Relaxed structures: Fd-3m YRh2(111) on P63/mmc Ru(0001)

1 cell of YRh2(111) on 4 of Ru(0001), with [01-1] along [11-20]; the film is strained by +2.0% and +2.0% in the plane and −1.7% along its normal. The learned potential PET-MAD placed the film on the substrate, for up to three pairs of terminations. DFT then relaxed up to 6 Å on each side of the interface, with the rest of the substrate held and the rest of the film rigid, and the same atoms of each slab alone.

The interface (12 Rh, 24 Ru and 6 Y atoms), relaxed in r2SCAN+rVV10:
42
Lattice="5.3983 0 0 -2.6992 4.6751 0 0 0 38.4" pbc="T T F"
Ru 0.001 1.557 7.47
Ru 2.7 1.557 7.47
Ru -1.349 3.895 7.47
Ru 1.35 3.895 7.47
Ru 1.35 0.779 9.522
Ru 4.049 0.779 9.522
Ru 0 3.117 9.522
Ru 2.699 3.117 9.522
Ru -0.001 1.557 11.674
Ru 2.699 1.557 11.674
Ru -1.35 3.895 11.674
Ru 1.349 3.895 11.674
Ru 1.352 0.787 13.806
Ru 4.03 0.788 13.809
Ru -0.009 3.12 13.806
Ru 2.693 3.108 13.806
Ru -0.001 1.511 15.899
Ru -1.4 3.924 15.909
Ru 1.389 3.918 15.899
Ru 2.693 1.561 15.96
Ru -0.004 3.117 17.8
Ru 1.338 0.776 18.117
Ru 4.054 0.775 18.105
Ru 2.695 3.127 18.118
Y 0.012 3.111 20.305
Rh 2.709 1.553 20.393
Y -2.683 4.667 20.963
Rh 2.718 0.026 22.633
Rh 1.391 2.314 22.629
Rh 4.036 2.308 22.633
Y -2.685 4.667 24.256
Rh 0.009 3.111 24.721
Y 2.715 1.55 25.24
Rh 0.016 1.584 26.88
Rh -1.305 3.872 26.877
Rh 1.34 3.87 26.876
Y 2.716 1.547 28.491
Rh -2.682 4.666 28.914
Y 0.015 3.103 29.834
Rh 1.384 0.776 30.945
Rh 4.046 0.776 30.943
Rh 2.714 3.089 30.942

The strained slab of Fd-3m YRh2(111) alone (12 Rh and 6 Y atoms), relaxed in r2SCAN+rVV10:
18
Lattice="5.3983 0 0 -2.6992 4.6751 0 0 0 24" pbc="T T F"
Y 0.001 3.11 6.514
Rh 2.694 1.56 6.905
Y -2.69 4.663 7.664
Rh 2.703 0.005 9.056
Rh 1.357 2.327 9.06
Rh 4.042 2.326 9.058
Y 5.395 0.001 10.818
Rh -0.002 3.116 11.162
Y 2.7 1.557 11.705
Rh 0.001 1.591 13.345
Rh -1.319 3.879 13.342
Rh 1.325 3.877 13.341
Y 2.701 1.554 14.957
Rh -2.697 4.673 15.379
Y 0 3.111 16.299
Rh 1.369 0.783 17.41
Rh 4.031 0.783 17.408
Rh 2.699 3.096 17.407

The interface (12 Rh, 24 Ru and 6 Y atoms), relaxed in r2SCAN+rVV10:
42
Lattice="5.3983 0 0 -2.6992 4.6751 0 0 0 38.4" pbc="T T F"
Ru 0.001 1.557 6.925
Ru 2.7 1.557 6.925
Ru -1.349 3.895 6.925
Ru 1.35 3.895 6.925
Ru 1.35 0.779 8.977
Ru 4.049 0.779 8.977
Ru 0 3.117 8.977
Ru 2.699 3.117 8.977
Ru -0.001 1.557 11.129
Ru 2.699 1.557 11.129
Ru -1.35 3.895 11.129
Ru 1.349 3.895 11.129
Ru 1.341 0.782 13.243
Ru 4.043 0.789 13.264
Ru -0.013 3.114 13.264
Ru 2.7 3.115 13.268
Ru 1.349 3.895 15.347
Ru 0.005 1.554 15.396
Ru 2.694 1.55 15.395
Ru -1.347 3.902 15.396
Ru 4.05 0.77 17.441
Ru 0.01 3.119 17.441
Ru 2.695 3.117 17.439
Ru 1.345 0.78 17.479
Rh 1.362 3.892 19.561
Y -1.342 2.337 19.989
Rh 0.017 0.007 21.67
Rh 2.701 0.001 21.678
Rh 1.353 2.322 21.67
Y -1.339 2.335 23.224
Rh 1.365 0.773 23.787
Y 1.361 3.893 24.23
Rh 0.011 1.556 25.881
Rh 2.709 1.557 25.88
Rh -1.338 3.896 25.884
Y 1.36 3.893 27.498
Rh -1.339 2.334 28.072
Y 1.358 0.778 28.374
Rh 4.063 0.747 30.118
Rh 0.046 3.132 30.11
Rh 2.691 3.141 30.116
Y 1.373 0.796 31.471

The strained slab of Fd-3m YRh2(111) alone (12 Rh and 6 Y atoms), relaxed in r2SCAN+rVV10:
18
Lattice="5.3983 0 0 -2.6992 4.6751 0 0 0 25.6" pbc="T T F"
Rh 1.378 3.886 6.862
Y -1.334 2.331 7.289
Rh 0.014 0.007 8.916
Rh 2.709 0 8.924
Rh 1.356 2.331 8.916
Y -1.334 2.336 10.523
Rh 1.369 0.774 11.032
Y 1.365 3.895 11.501
Rh 0.014 1.559 13.149
Rh 2.712 1.559 13.149
Rh -1.335 3.898 13.153
Y 1.362 3.895 14.767
Rh -1.337 2.337 15.34
Y 1.361 0.781 15.643
Rh 4.066 0.749 17.386
Rh 0.048 3.135 17.379
Rh 2.693 3.143 17.385
Y 1.376 0.799 18.74

The interface (12 Rh, 24 Ru and 6 Y atoms), relaxed in r2SCAN+rVV10:
42
Lattice="5.3983 0 0 -2.6992 4.6751 0 0 0 38.4" pbc="T T F"
Ru 0.001 1.557 7.273
Ru 2.7 1.557 7.273
Ru -1.349 3.895 7.273
Ru 1.35 3.895 7.273
Ru 1.35 0.779 9.325
Ru 4.049 0.779 9.325
Ru 0 3.117 9.325
Ru 2.699 3.117 9.325
Ru -0.001 1.557 11.476
Ru 2.699 1.557 11.476
Ru -1.35 3.895 11.476
Ru 1.349 3.895 11.476
Ru 1.34 0.783 13.597
Ru 4.041 0.783 13.608
Ru -0.009 3.12 13.608
Ru 2.695 3.118 13.615
Ru 2.69 1.577 15.724
Ru -1.372 3.893 15.724
Ru 1.372 3.881 15.731
Ru 0.009 1.552 15.754
Ru 1.37 0.767 17.817
Ru 4.016 0.805 17.762
Ru -0.041 3.131 17.762
Ru 2.752 3.084 17.918
Rh 1.311 3.917 19.831
Rh 2.659 1.582 20.225
Rh -1.391 3.917 20.224
Y -0.041 1.581 20.308
Y 1.121 4.028 22.424
Rh 1.194 0.868 22.674
Y 3.779 2.493 23.32
Rh 2.495 0.117 24.87
Rh 5.196 0.117 24.875
Rh 1.146 2.454 24.871
Y 3.844 2.451 26.545
Rh 1.147 4.011 26.995
Y 1.145 0.894 27.483
Rh 3.845 0.878 29.143
Rh -0.194 3.232 29.135
Rh 2.483 3.231 29.14
Y 1.143 0.884 30.69
Rh 3.852 2.455 31.164

The strained slab of Fd-3m YRh2(111) alone (12 Rh and 6 Y atoms), relaxed in r2SCAN+rVV10:
18
Lattice="5.3983 0 0 -2.6992 4.6751 0 0 0 25.6" pbc="T T F"
Y 1.147 4.017 6.859
Rh -0.204 1.673 8.235
Rh 2.521 1.679 8.242
Rh -1.541 3.987 8.241
Y 1.166 4 9.932
Rh 1.157 0.888 10.303
Y 3.858 2.446 10.856
Rh 2.509 0.108 12.445
Rh 5.21 0.108 12.449
Rh 1.159 2.445 12.446
Y 3.857 2.442 14.12
Rh 1.16 4.002 14.57
Y 1.159 0.885 15.057
Rh 3.858 0.869 16.718
Rh -0.18 3.223 16.71
Rh 2.496 3.222 16.714
Y 1.156 0.875 18.265
Rh 3.866 2.446 18.738
